Crystal record: RbAg3BrICl2 (P4/mmm)

RbAg3BrICl2 was modelled from KTl3BrI3 (Pm-3m; itself a randomly generated crystal) by replacing Tl by Cs, then replacing 66.7% of the I by Cl in an ordered pattern, then replacing K by Rb, then replacing Cs by Ag.

The geometry is from PBEsol (VASP, 450 eV cutoff) under symmetry constraints. Single-point runs followed with the hybrid HSE06@PBE (GPAW). Values from the machine-learned potential PET-OMat-S follow a separate relaxation.

Computing times, on virtual CPUs of a shared server
Method | k-points | One run
PBEsol (VASP) | 6×6×6 | not given
HSE06@PBE (GPAW) | 3×3×3 | 2.5 min on 2 CPUs
PET-OMat-S | n/a | under 1 s on 1 CPU
One run is the wall time to compute the 8-atom cell from scratch, at fixed geometry with those k-points, plus any analysis of its bands, orbitals and charges, which differs between methods.

A machine-learned potential finds that this structure, once disturbed, distorts and gains at least 154 meV per atom. The HSE06@PBE k-mesh misses a band edge, which was reached by a step of 0.52 eV along the PBEsol bands. Spin-orbit coupling is left out of the properties listed below, though the crystal holds I. The formation energy's elemental references include the Br2 molecule and the I2 molecule.

{"space_group": "P4/mmm (No. 123)", "abc_angstrom": [5.772, 5.772, 6.458], "angles": [90, 90, 90], "sites": [["Rb", "1d", 0.5, 0.5, 0.5], ["Br", "1a", 0, 0, 0], ["Cl", "2e", 0, 0.5, 0.5], ["I", "1c", 0.5, 0.5, 0], ["Ag", "1b", 0, 0, 0.5], ["Ag", "2f", 0, 0.5, 0]]}

Property | Method and value
Band gap (eV) | PBEsol gives 0.40, HSE06@PBE gives 1.67
Formation energy (eV/atom) | PBEsol gives −0.602, PET-OMat-S gives −0.711
Volume per atom (Å³) | PBEsol gives 26.89, PET-OMat-S gives 29.75
Bulk modulus (GPa) | PBEsol gives 32, PET-OMat-S gives 22

In PBEsol the gap is indirect; the valence edge is mainly Ag d, Br p and I p; the conduction edge is mainly Ag s.

At 0 K, PET-OMat-S finds it unstable, with imaginary vibration at the zone centre (down to 81i cm⁻¹).